Relaxed structures from a DFT study of Rh on Ru's site at the coherent twin boundary on (10-12) in Ru (P63/mmc)

They can include metastable forms and reference structures, such as a clean host or a free molecule. Learned potentials proposed many of the starting structures, and made any amorphous part.

A guest at one site (RhRu263), relaxed in r2SCAN:
264
Lattice="8.1128 -6.3332 0 8.1128 6.3332 0 0 0 34.8499" pbc="T T T"
Ru 2.705 -0.398 0.46
Ru 5.409 -0.398 0.46
Ru 8.113 -0.398 0.461
Ru 10.817 -0.398 0.461
Ru 13.521 -0.398 0.46
Ru 8.112 5.935 0.46
Ru 5.409 -4.146 0.98
Ru 8.113 -4.148 0.979
Ru 10.817 -4.148 0.979
Ru 5.408 2.187 0.98
Ru 8.113 2.186 0.98
Ru 10.817 2.186 0.98
Ru 4.056 -2.139 2.018
Ru 6.761 -2.139 2.017
Ru 9.465 -2.137 2.018
Ru 12.169 -2.139 2.017
Ru 6.761 4.195 2.018
Ru 9.465 4.193 2.017
Ru 1.352 0.455 2.559
Ru 4.056 0.454 2.556
Ru 6.761 0.454 2.559
Ru 9.465 0.455 2.559
Ru 12.169 0.454 2.559
Ru 14.874 0.454 2.556
Ru 5.408 -3.86 3.616
Ru 8.114 -3.86 3.616
Ru 10.816 -3.86 3.616
Ru 5.409 2.473 3.616
Ru 8.112 2.473 3.615
Ru 10.818 2.473 3.615
Ru 2.704 -1.272 4.11
Ru 5.408 -1.27 4.109
Ru 8.111 -1.272 4.109
Ru 10.819 -1.272 4.109
Ru 13.521 -1.27 4.109
Ru 8.113 5.061 4.11
Ru 1.352 0.717 5.188
Ru 4.056 0.72 5.189
Ru 6.761 0.718 5.189
Ru 9.465 0.718 5.193
Ru 12.169 0.718 5.189
Ru 14.874 0.72 5.189
Ru 4.055 -3.035 5.725
Ru 6.76 -3.033 5.719
Ru 9.465 -3.032 5.723
Ru 12.17 -3.033 5.719
Ru 6.763 3.298 5.725
Ru 9.465 3.3 5.719
Ru 2.705 -1.036 6.69
Ru 5.407 -1.035 6.687
Ru 8.109 -1.041 6.679
Ru 10.821 -1.041 6.679
Ru 13.523 -1.035 6.687
Ru 8.112 5.298 6.69
Ru 8.112 -4.643 7.331
Ru 2.705 1.69 7.331
Ru 5.408 1.694 7.33
Ru 8.105 1.698 7.326
Ru 10.825 1.698 7.326
Ru 13.522 1.694 7.33
Ru 9.465 -2.763 8.64
Ru 4.058 -2.747 8.64
Ru 6.766 -2.748 8.64
Ru 12.164 -2.748 8.64
Ru 1.352 -0.16 8.64
Ru 4.063 -0.159 8.64
Ru 6.76 -0.161 8.64
Rh 9.465 -0.152 8.64
Ru 12.17 -0.161 8.64
Ru 14.867 -0.159 8.64
Ru 6.759 3.586 8.64
Ru 9.465 3.588 8.64
Ru 8.112 -4.643 9.949
Ru 2.705 1.69 9.949
Ru 5.408 1.694 9.949
Ru 13.522 1.694 9.949
Ru 8.105 1.698 9.953
Ru 10.825 1.698 9.953
Ru 2.705 -1.036 10.589
Ru 5.407 -1.035 10.592
Ru 8.109 -1.041 10.6
Ru 10.821 -1.041 10.6
Ru 13.523 -1.035 10.592
Ru 8.112 5.298 10.589
Ru 4.055 -3.035 11.555
Ru 6.76 -3.033 11.561
Ru 9.465 -3.032 11.556
Ru 12.17 -3.033 11.561
Ru 6.763 3.298 11.555
Ru 9.465 3.3 11.56
Ru 1.352 0.717 12.091
Ru 4.056 0.72 12.091
Ru 6.761 0.718 12.091
Ru 9.465 0.718 12.086
Ru 12.169 0.718 12.091
Ru 14.874 0.72 12.091
Ru 2.704 -1.272 13.169
Ru 5.408 -1.27 13.17
Ru 8.111 -1.272 13.17
Ru 10.819 -1.272 13.17
Ru 13.521 -1.27 13.17
Ru 8.113 5.061 13.169
Ru 5.408 -3.86 13.663
Ru 8.114 -3.86 13.664
Ru 10.816 -3.86 13.664
Ru 5.409 2.473 13.663
Ru 8.112 2.473 13.664
Ru 10.818 2.473 13.664
Ru 1.352 0.455 14.72
Ru 4.056 0.454 14.723
Ru 6.761 0.454 14.72
Ru 9.465 0.455 14.72
Ru 12.169 0.454 14.72
Ru 14.874 0.454 14.723
Ru 4.056 -2.139 15.262
Ru 6.761 -2.139 15.262
Ru 9.465 -2.137 15.261
Ru 12.169 -2.139 15.262
Ru 6.761 4.195 15.262
Ru 9.465 4.193 15.262
Ru 5.409 -4.146 16.3
Ru 8.113 -4.148 16.3
Ru 10.817 -4.148 16.3
Ru 5.408 2.187 16.3
Ru 8.113 2.186 16.3
Ru 10.817 2.186 16.3
Ru 2.705 -0.398 16.819
Ru 5.409 -0.398 16.819
Ru 8.113 -0.398 16.818
Ru 10.817 -0.398 16.818
Ru 13.521 -0.398 16.819
Ru 8.112 5.935 16.819
Ru 4.056 -2.418 17.885
Ru 6.761 -2.417 17.885
Ru 9.465 -2.418 17.885
Ru 12.169 -2.417 17.885
Ru 6.761 3.916 17.885
Ru 9.465 3.917 17.884
Ru 6.761 -5.002 18.405
Ru 9.465 -5.001 18.404
Ru 4.056 1.331 18.405
Ru 6.761 1.332 18.404
Ru 9.465 1.331 18.405
Ru 12.169 1.332 18.404
Ru 2.704 -0.677 19.442
Ru 5.409 -0.677 19.442
Ru 8.113 -0.677 19.442
Ru 10.817 -0.677 19.442
Ru 13.521 -0.677 19.442
Ru 8.113 5.656 19.442
Ru 5.408 -3.27 19.983
Ru 8.113 -3.27 19.983
Ru 10.817 -3.27 19.983
Ru 5.409 3.064 19.983
Ru 8.113 3.063 19.983
Ru 10.817 3.063 19.983
Ru 1.352 1.045 21.04
Ru 4.057 1.045 21.04
Ru 6.761 1.045 21.04
Ru 9.465 1.045 21.04
Ru 12.169 1.045 21.04
Ru 14.873 1.045 21.04
Ru 4.056 -1.544 21.535
Ru 6.761 -1.544 21.534
Ru 9.465 -1.544 21.534
Ru 12.169 -1.544 21.534
Ru 6.761 4.789 21.535
Ru 9.465 4.789 21.535
Ru 5.409 -3.534 22.614
Ru 8.113 -3.534 22.614
Ru 10.817 -3.534 22.614
Ru 5.408 2.8 22.614
Ru 8.113 2.799 22.614
Ru 10.817 2.799 22.614
Ru 8.113 -6.115 23.145
Ru 2.704 0.218 23.145
Ru 5.409 0.218 23.145
Ru 8.113 0.218 23.145
Ru 10.817 0.218 23.145
Ru 13.521 0.218 23.145
Ru 4.056 -1.779 24.114
Ru 6.761 -1.78 24.114
Ru 9.465 -1.779 24.114
Ru 12.169 -1.78 24.114
Ru 6.761 4.554 24.114
Ru 9.465 4.554 24.114
Ru 6.761 -4.508 24.755
Ru 9.465 -4.509 24.755
Ru 4.056 1.825 24.755
Ru 6.761 1.825 24.755
Ru 9.465 1.825 24.755
Ru 12.169 1.825 24.755
Ru 5.409 -2.656 26.065
Ru 8.113 -2.656 26.065
Ru 10.817 -2.656 26.065
Ru 2.704 -0.067 26.065
Ru 5.409 -0.067 26.065
Ru 8.113 -0.067 26.065
Ru 10.817 -0.067 26.065
Ru 13.521 -0.067 26.065
Ru 5.409 3.677 26.065
Ru 8.113 3.677 26.065
Ru 10.817 3.677 26.065
Ru 8.113 6.266 26.065
Ru 6.761 -4.508 27.374
Ru 9.465 -4.509 27.374
Ru 4.056 1.825 27.374
Ru 6.761 1.825 27.374
Ru 9.465 1.825 27.374
Ru 12.169 1.825 27.374
Ru 4.056 -1.779 28.015
Ru 6.761 -1.78 28.015
Ru 9.465 -1.779 28.016
Ru 12.169 -1.78 28.015
Ru 6.761 4.554 28.015
Ru 9.465 4.554 28.015
Ru 8.113 -6.115 28.984
Ru 2.704 0.218 28.984
Ru 5.409 0.218 28.984
Ru 8.113 0.218 28.984
Ru 10.817 0.218 28.984
Ru 13.521 0.218 28.984
Ru 5.409 -3.534 29.516
Ru 8.113 -3.534 29.516
Ru 10.817 -3.534 29.516
Ru 5.408 2.8 29.516
Ru 8.113 2.799 29.515
Ru 10.817 2.799 29.515
Ru 4.056 -1.544 30.594
Ru 6.761 -1.544 30.595
Ru 9.465 -1.544 30.595
Ru 12.169 -1.544 30.595
Ru 6.761 4.789 30.594
Ru 9.465 4.789 30.595
Ru 1.352 1.045 31.089
Ru 4.057 1.045 31.089
Ru 6.761 1.045 31.089
Ru 9.465 1.045 31.089
Ru 12.169 1.045 31.089
Ru 14.873 1.045 31.089
Ru 5.408 -3.27 32.146
Ru 8.113 -3.27 32.146
Ru 10.817 -3.27 32.146
Ru 5.409 3.064 32.146
Ru 8.113 3.063 32.146
Ru 10.817 3.063 32.146
Ru 2.704 -0.677 32.687
Ru 5.409 -0.677 32.687
Ru 8.113 -0.677 32.687
Ru 10.817 -0.677 32.687
Ru 13.521 -0.677 32.687
Ru 8.113 5.656 32.687
Ru 6.761 -5.002 33.724
Ru 9.465 -5.001 33.725
Ru 4.056 1.331 33.724
Ru 6.761 1.332 33.725
Ru 9.465 1.331 33.725
Ru 12.169 1.332 33.725
Ru 4.056 -2.418 34.244
Ru 6.761 -2.417 34.244
Ru 9.465 -2.418 34.244
Ru 12.169 -2.417 34.244
Ru 6.761 3.916 34.244
Ru 9.465 3.917 34.245

A guest at one site (RhRu263), relaxed in r2SCAN:
264
Lattice="8.1128 -6.3332 0 8.1128 6.3332 0 0 0 34.8499" pbc="T T T"
Ru 2.704 -0.399 0.459
Ru 5.408 -0.397 0.459
Ru 8.113 -0.397 0.46
Ru 10.817 -0.397 0.46
Ru 13.522 -0.397 0.459
Ru 8.113 5.935 0.459
Ru 5.409 -4.146 0.979
Ru 8.113 -4.147 0.978
Ru 10.817 -4.147 0.978
Ru 5.408 2.187 0.979
Ru 8.112 2.186 0.978
Ru 10.817 2.186 0.978
Ru 4.056 -2.139 2.016
Ru 6.76 -2.139 2.016
Ru 9.465 -2.138 2.015
Ru 12.17 -2.139 2.016
Ru 6.761 4.194 2.016
Ru 9.465 4.195 2.017
Ru 1.352 0.454 2.556
Ru 4.057 0.456 2.558
Ru 6.76 0.454 2.557
Ru 9.465 0.456 2.557
Ru 12.17 0.454 2.557
Ru 14.873 0.456 2.558
Ru 5.41 -3.859 3.615
Ru 8.113 -3.861 3.613
Ru 10.817 -3.861 3.613
Ru 5.407 2.474 3.615
Ru 8.113 2.473 3.613
Ru 10.817 2.473 3.613
Ru 2.705 -1.272 4.108
Ru 5.408 -1.27 4.109
Ru 8.113 -1.272 4.107
Ru 10.817 -1.272 4.107
Ru 13.522 -1.27 4.109
Ru 8.112 5.062 4.108
Ru 1.352 0.718 5.185
Ru 4.057 0.72 5.19
Ru 6.763 0.716 5.19
Ru 9.465 0.72 5.187
Ru 12.167 0.716 5.19
Ru 14.873 0.72 5.19
Ru 4.057 -3.034 5.718
Ru 6.762 -3.032 5.722
Ru 9.465 -3.039 5.709
Ru 12.168 -3.032 5.722
Ru 6.76 3.299 5.718
Ru 9.465 3.303 5.722
Ru 2.705 -1.036 6.688
Ru 5.409 -1.037 6.689
Ru 8.116 -1.031 6.684
Ru 10.813 -1.031 6.684
Ru 13.521 -1.037 6.689
Ru 8.113 5.298 6.688
Ru 8.11 -4.652 7.322
Ru 2.707 1.681 7.322
Ru 5.41 1.692 7.33
Ru 8.111 1.694 7.33
Ru 10.819 1.694 7.33
Ru 13.519 1.692 7.33
Ru 4.061 -2.751 8.64
Ru 6.749 -2.755 8.64
Ru 12.181 -2.755 8.64
Rh 9.465 -2.729 8.64
Ru 1.352 -0.162 8.64
Ru 4.059 -0.161 8.64
Ru 6.762 -0.164 8.64
Ru 12.168 -0.164 8.64
Ru 14.871 -0.161 8.64
Ru 9.465 -0.144 8.64
Ru 6.756 3.582 8.64
Ru 9.465 3.586 8.64
Ru 5.41 1.692 9.949
Ru 8.111 1.694 9.949
Ru 10.819 1.694 9.949
Ru 13.519 1.692 9.949
Ru 8.11 -4.652 9.958
Ru 2.707 1.681 9.958
Ru 2.705 -1.036 10.592
Ru 5.409 -1.037 10.59
Ru 8.116 -1.031 10.595
Ru 10.813 -1.031 10.595
Ru 13.521 -1.037 10.59
Ru 8.113 5.298 10.592
Ru 4.057 -3.034 11.561
Ru 6.762 -3.032 11.557
Ru 9.465 -3.039 11.57
Ru 12.168 -3.032 11.557
Ru 6.76 3.299 11.561
Ru 9.465 3.303 11.557
Ru 1.352 0.718 12.094
Ru 4.057 0.72 12.089
Ru 6.763 0.716 12.089
Ru 9.465 0.72 12.092
Ru 12.167 0.716 12.089
Ru 14.873 0.72 12.089
Ru 2.705 -1.272 13.171
Ru 5.408 -1.27 13.17
Ru 8.113 -1.272 13.172
Ru 10.817 -1.272 13.172
Ru 13.522 -1.27 13.17
Ru 8.112 5.062 13.171
Ru 5.41 -3.859 13.664
Ru 8.113 -3.861 13.666
Ru 10.817 -3.861 13.666
Ru 5.407 2.474 13.664
Ru 8.113 2.473 13.666
Ru 10.817 2.473 13.666
Ru 1.352 0.454 14.723
Ru 4.057 0.456 14.722
Ru 6.76 0.454 14.722
Ru 9.465 0.456 14.722
Ru 12.17 0.454 14.722
Ru 14.873 0.456 14.722
Ru 4.056 -2.139 15.264
Ru 6.76 -2.139 15.263
Ru 9.465 -2.138 15.264
Ru 12.17 -2.139 15.263
Ru 6.761 4.194 15.264
Ru 9.465 4.195 15.262
Ru 5.409 -4.146 16.3
Ru 8.113 -4.147 16.301
Ru 10.817 -4.147 16.301
Ru 5.408 2.187 16.3
Ru 8.112 2.186 16.302
Ru 10.817 2.186 16.302
Ru 2.704 -0.399 16.821
Ru 5.408 -0.397 16.82
Ru 8.113 -0.397 16.82
Ru 10.817 -0.397 16.82
Ru 13.522 -0.397 16.82
Ru 8.113 5.935 16.821
Ru 4.057 -2.417 17.886
Ru 6.761 -2.417 17.887
Ru 9.465 -2.417 17.886
Ru 12.169 -2.417 17.887
Ru 6.76 3.916 17.886
Ru 9.465 3.916 17.886
Ru 6.761 -5.001 18.405
Ru 9.465 -5.002 18.406
Ru 4.056 1.332 18.405
Ru 6.761 1.332 18.405
Ru 9.465 1.333 18.404
Ru 12.169 1.332 18.405
Ru 2.704 -0.676 19.443
Ru 5.409 -0.677 19.443
Ru 8.113 -0.677 19.443
Ru 10.817 -0.677 19.443
Ru 13.521 -0.677 19.443
Ru 8.113 5.657 19.443
Ru 5.409 -3.27 19.984
Ru 8.113 -3.27 19.984
Ru 10.817 -3.27 19.984
Ru 5.408 3.064 19.984
Ru 8.113 3.064 19.983
Ru 10.817 3.064 19.983
Ru 1.352 1.045 21.041
Ru 4.056 1.045 21.041
Ru 6.761 1.045 21.041
Ru 9.465 1.045 21.041
Ru 12.169 1.045 21.041
Ru 14.873 1.045 21.041
Ru 4.056 -1.544 21.535
Ru 6.761 -1.544 21.535
Ru 9.465 -1.544 21.535
Ru 12.169 -1.544 21.535
Ru 6.761 4.789 21.535
Ru 9.465 4.789 21.535
Ru 5.409 -3.534 22.614
Ru 8.113 -3.534 22.614
Ru 10.817 -3.534 22.614
Ru 5.409 2.8 22.614
Ru 8.113 2.799 22.614
Ru 10.817 2.799 22.614
Ru 8.113 -6.115 23.146
Ru 2.704 0.218 23.146
Ru 5.409 0.218 23.145
Ru 8.113 0.218 23.146
Ru 10.817 0.218 23.146
Ru 13.521 0.218 23.145
Ru 4.056 -1.779 24.114
Ru 6.761 -1.779 24.114
Ru 9.465 -1.779 24.114
Ru 12.169 -1.779 24.114
Ru 6.761 4.554 24.114
Ru 9.465 4.554 24.114
Ru 6.761 -4.509 24.755
Ru 9.465 -4.508 24.755
Ru 4.057 1.824 24.755
Ru 6.761 1.825 24.755
Ru 9.465 1.825 24.755
Ru 12.169 1.825 24.755
Ru 5.409 -2.656 26.065
Ru 8.113 -2.656 26.065
Ru 10.817 -2.656 26.065
Ru 2.704 -0.067 26.065
Ru 5.409 -0.067 26.065
Ru 8.113 -0.067 26.065
Ru 10.817 -0.067 26.065
Ru 13.521 -0.067 26.065
Ru 5.408 3.677 26.065
Ru 8.113 3.677 26.065
Ru 10.817 3.677 26.065
Ru 8.113 6.266 26.065
Ru 6.761 -4.509 27.374
Ru 9.465 -4.508 27.374
Ru 4.057 1.824 27.374
Ru 6.761 1.825 27.374
Ru 9.465 1.825 27.374
Ru 12.169 1.825 27.374
Ru 4.056 -1.779 28.015
Ru 6.761 -1.779 28.015
Ru 9.465 -1.779 28.015
Ru 12.169 -1.779 28.015
Ru 6.761 4.554 28.015
Ru 9.465 4.554 28.015
Ru 8.113 -6.115 28.984
Ru 2.704 0.218 28.984
Ru 5.409 0.218 28.984
Ru 8.113 0.218 28.983
Ru 10.817 0.218 28.983
Ru 13.521 0.218 28.984
Ru 5.409 -3.534 29.515
Ru 8.113 -3.534 29.515
Ru 10.817 -3.534 29.515
Ru 5.409 2.8 29.515
Ru 8.113 2.799 29.515
Ru 10.817 2.799 29.515
Ru 4.056 -1.544 30.594
Ru 6.761 -1.544 30.594
Ru 9.465 -1.544 30.594
Ru 12.169 -1.544 30.594
Ru 6.761 4.789 30.594
Ru 9.465 4.789 30.594
Ru 1.352 1.045 31.088
Ru 4.056 1.045 31.088
Ru 6.761 1.045 31.088
Ru 9.465 1.045 31.088
Ru 12.169 1.045 31.088
Ru 14.873 1.045 31.088
Ru 5.409 -3.27 32.145
Ru 8.113 -3.27 32.145
Ru 10.817 -3.27 32.145
Ru 5.408 3.064 32.145
Ru 8.113 3.064 32.146
Ru 10.817 3.064 32.146
Ru 2.704 -0.676 32.686
Ru 5.409 -0.677 32.686
Ru 8.113 -0.677 32.686
Ru 10.817 -0.677 32.686
Ru 13.521 -0.677 32.686
Ru 8.113 5.657 32.686
Ru 6.761 -5.001 33.724
Ru 9.465 -5.002 33.723
Ru 4.056 1.332 33.724
Ru 6.761 1.332 33.724
Ru 9.465 1.333 33.725
Ru 12.169 1.332 33.724
Ru 4.057 -2.417 34.243
Ru 6.761 -2.417 34.242
Ru 9.465 -2.417 34.243
Ru 12.169 -2.417 34.242
Ru 6.76 3.916 34.243
Ru 9.465 3.916 34.243

A guest at one site (RhRu263), relaxed in r2SCAN:
264
Lattice="8.1128 -6.3332 0 8.1128 6.3332 0 0 0 34.8499" pbc="T T T"
Ru 2.704 -0.4 0.46
Ru 5.408 -0.399 0.461
Ru 8.113 -0.4 0.46
Ru 10.817 -0.399 0.461
Ru 13.522 -0.4 0.46
Ru 8.113 5.934 0.461
Ru 5.408 -4.15 0.979
Ru 8.113 -4.149 0.978
Ru 10.817 -4.15 0.979
Ru 5.409 2.184 0.978
Ru 8.113 2.184 0.979
Ru 10.817 2.184 0.978
Ru 4.057 -2.14 2.017
Ru 6.761 -2.141 2.016
Ru 9.465 -2.141 2.016
Ru 12.169 -2.14 2.017
Ru 6.761 4.193 2.016
Ru 9.465 4.193 2.016
Ru 1.354 0.453 2.558
Ru 4.056 0.455 2.557
Ru 6.761 0.451 2.558
Ru 9.465 0.451 2.558
Ru 12.169 0.455 2.557
Ru 14.872 0.453 2.558
Ru 5.407 -3.863 3.613
Ru 8.113 -3.863 3.613
Ru 10.819 -3.863 3.613
Ru 5.41 2.471 3.616
Ru 8.113 2.47 3.616
Ru 10.816 2.471 3.616
Ru 2.705 -1.272 4.109
Ru 5.411 -1.277 4.114
Ru 8.113 -1.272 4.109
Ru 10.815 -1.277 4.114
Ru 13.521 -1.272 4.109
Ru 8.113 5.057 4.109
Ru 1.354 0.71 5.182
Ru 4.058 0.717 5.188
Ru 6.76 0.716 5.191
Ru 9.465 0.716 5.191
Ru 12.168 0.717 5.188
Ru 14.872 0.71 5.182
Ru 4.056 -3.034 5.717
Ru 6.755 -3.034 5.709
Ru 9.47 -3.034 5.709
Ru 12.17 -3.034 5.717
Ru 6.761 3.298 5.721
Ru 9.464 3.298 5.721
Ru 2.703 -1.036 6.688
Ru 5.41 -1.04 6.692
Ru 8.113 -1.044 6.691
Ru 10.815 -1.04 6.692
Ru 13.522 -1.036 6.688
Ru 8.113 5.289 6.685
Rh 8.113 -4.635 7.326
Ru 2.712 1.7 7.33
Ru 5.402 1.696 7.332
Ru 8.113 1.695 7.333
Ru 10.823 1.696 7.332
Ru 13.514 1.7 7.33
Ru 4.058 -2.746 8.644
Ru 12.168 -2.746 8.644
Ru 1.353 -0.159 8.64
Ru 4.058 -0.158 8.638
Ru 6.76 -0.152 8.64
Ru 9.466 -0.152 8.64
Ru 12.168 -0.158 8.638
Ru 14.873 -0.159 8.64
Ru 6.759 3.585 8.64
Ru 9.467 3.585 8.64
Ru 6.76 -2.729 8.667
Ru 9.466 -2.729 8.667
Ru 8.113 -4.654 9.966
Ru 2.705 1.693 9.951
Ru 5.408 1.693 9.952
Ru 8.113 1.697 9.95
Ru 10.818 1.693 9.952
Ru 13.521 1.693 9.951
Ru 2.703 -1.034 10.587
Ru 5.411 -1.036 10.587
Ru 8.113 -1.031 10.591
Ru 10.814 -1.036 10.587
Ru 13.522 -1.034 10.587
Ru 8.113 5.298 10.59
Ru 4.057 -3.031 11.559
Ru 6.761 -3.031 11.559
Ru 9.464 -3.031 11.559
Ru 12.169 -3.031 11.559
Ru 6.76 3.302 11.559
Ru 9.466 3.302 11.559
Ru 1.351 0.721 12.094
Ru 4.054 0.722 12.092
Ru 6.76 0.722 12.092
Ru 9.466 0.722 12.092
Ru 12.171 0.722 12.092
Ru 14.874 0.721 12.094
Ru 2.705 -1.269 13.168
Ru 5.408 -1.27 13.167
Ru 8.113 -1.269 13.169
Ru 10.817 -1.27 13.167
Ru 13.521 -1.269 13.168
Ru 8.113 5.063 13.17
Ru 5.409 -3.859 13.664
Ru 8.113 -3.857 13.664
Ru 10.817 -3.859 13.664
Ru 5.409 2.474 13.664
Ru 8.113 2.475 13.663
Ru 10.817 2.474 13.664
Ru 1.352 0.455 14.722
Ru 4.056 0.456 14.722
Ru 6.76 0.455 14.722
Ru 9.465 0.455 14.722
Ru 12.169 0.456 14.722
Ru 14.874 0.455 14.722
Ru 4.056 -2.137 15.262
Ru 6.76 -2.137 15.262
Ru 9.465 -2.137 15.262
Ru 12.169 -2.137 15.262
Ru 6.761 4.195 15.263
Ru 9.465 4.195 15.263
Ru 5.409 -4.146 16.3
Ru 8.113 -4.146 16.3
Ru 10.817 -4.146 16.3
Ru 5.408 2.188 16.299
Ru 8.113 2.187 16.301
Ru 10.817 2.188 16.299
Ru 2.704 -0.396 16.818
Ru 5.409 -0.396 16.818
Ru 8.113 -0.395 16.818
Ru 10.817 -0.396 16.818
Ru 13.521 -0.396 16.818
Ru 8.113 5.936 16.819
Ru 4.056 -2.417 17.886
Ru 6.761 -2.417 17.885
Ru 9.465 -2.417 17.885
Ru 12.169 -2.417 17.886
Ru 6.761 3.917 17.885
Ru 9.465 3.917 17.885
Ru 6.761 -5.001 18.405
Ru 9.465 -5.001 18.405
Ru 4.056 1.333 18.405
Ru 6.761 1.333 18.404
Ru 9.465 1.333 18.404
Ru 12.169 1.333 18.405
Ru 2.704 -0.676 19.442
Ru 5.409 -0.676 19.442
Ru 8.113 -0.676 19.442
Ru 10.817 -0.676 19.442
Ru 13.521 -0.676 19.442
Ru 8.113 5.658 19.442
Ru 5.409 -3.269 19.983
Ru 8.113 -3.268 19.983
Ru 10.817 -3.269 19.983
Ru 5.408 3.065 19.983
Ru 8.113 3.065 19.983
Ru 10.817 3.065 19.983
Ru 1.352 1.046 21.04
Ru 4.056 1.046 21.04
Ru 6.761 1.046 21.04
Ru 9.465 1.046 21.04
Ru 12.169 1.046 21.04
Ru 14.874 1.046 21.04
Ru 4.056 -1.543 21.535
Ru 6.761 -1.544 21.535
Ru 9.465 -1.544 21.535
Ru 12.169 -1.543 21.535
Ru 6.761 4.79 21.535
Ru 9.465 4.79 21.535
Ru 5.409 -3.533 22.613
Ru 8.113 -3.533 22.614
Ru 10.817 -3.533 22.613
Ru 5.408 2.8 22.614
Ru 8.113 2.8 22.613
Ru 10.817 2.8 22.614
Ru 8.113 -6.114 23.144
Ru 2.704 0.219 23.145
Ru 5.409 0.219 23.144
Ru 8.113 0.219 23.145
Ru 10.817 0.219 23.144
Ru 13.521 0.219 23.145
Ru 4.056 -1.779 24.114
Ru 6.761 -1.779 24.114
Ru 9.465 -1.779 24.114
Ru 12.169 -1.779 24.114
Ru 6.761 4.554 24.114
Ru 9.465 4.554 24.114
Ru 6.761 -4.509 24.755
Ru 9.465 -4.509 24.755
Ru 4.056 1.824 24.755
Ru 6.761 1.824 24.755
Ru 9.465 1.824 24.755
Ru 12.169 1.824 24.755
Ru 5.408 -2.656 26.064
Ru 8.113 -2.656 26.064
Ru 10.817 -2.656 26.064
Ru 2.704 -0.067 26.064
Ru 5.409 -0.067 26.065
Ru 8.113 -0.067 26.064
Ru 10.817 -0.067 26.065
Ru 13.521 -0.067 26.064
Ru 5.409 3.677 26.064
Ru 8.113 3.677 26.064
Ru 10.817 3.677 26.064
Ru 8.113 6.266 26.065
Ru 6.761 -4.509 27.374
Ru 9.465 -4.509 27.374
Ru 4.056 1.824 27.374
Ru 6.761 1.824 27.374
Ru 9.465 1.824 27.374
Ru 12.169 1.824 27.374
Ru 4.056 -1.781 28.015
Ru 6.761 -1.781 28.015
Ru 9.465 -1.781 28.015
Ru 12.169 -1.781 28.015
Ru 6.761 4.553 28.015
Ru 9.465 4.553 28.015
Ru 8.113 -6.116 28.984
Ru 2.704 0.217 28.984
Ru 5.409 0.217 28.983
Ru 8.113 0.217 28.984
Ru 10.817 0.217 28.983
Ru 13.521 0.217 28.984
Ru 5.409 -3.535 29.515
Ru 8.113 -3.535 29.515
Ru 10.817 -3.535 29.515
Ru 5.408 2.798 29.515
Ru 8.113 2.798 29.515
Ru 10.817 2.798 29.515
Ru 4.056 -1.545 30.594
Ru 6.761 -1.546 30.594
Ru 9.465 -1.546 30.594
Ru 12.169 -1.545 30.594
Ru 6.761 4.788 30.594
Ru 9.465 4.788 30.594
Ru 1.352 1.043 31.088
Ru 4.056 1.044 31.088
Ru 6.761 1.044 31.088
Ru 9.465 1.044 31.088
Ru 12.169 1.044 31.088
Ru 14.874 1.043 31.088
Ru 5.409 -3.271 32.146
Ru 8.113 -3.271 32.146
Ru 10.817 -3.271 32.146
Ru 5.408 3.062 32.146
Ru 8.113 3.062 32.146
Ru 10.817 3.062 32.146
Ru 2.704 -0.678 32.687
Ru 5.409 -0.678 32.687
Ru 8.113 -0.677 32.688
Ru 10.817 -0.678 32.687
Ru 13.521 -0.678 32.687
Ru 8.113 5.655 32.687
Ru 6.761 -5.003 33.724
Ru 9.465 -5.003 33.724
Ru 4.056 1.33 33.724
Ru 6.76 1.33 33.724
Ru 9.465 1.33 33.724
Ru 12.169 1.33 33.724
Ru 4.056 -2.419 34.243
Ru 6.761 -2.419 34.243
Ru 9.465 -2.419 34.243
Ru 12.169 -2.419 34.243
Ru 6.761 3.913 34.243
Ru 9.465 3.913 34.243
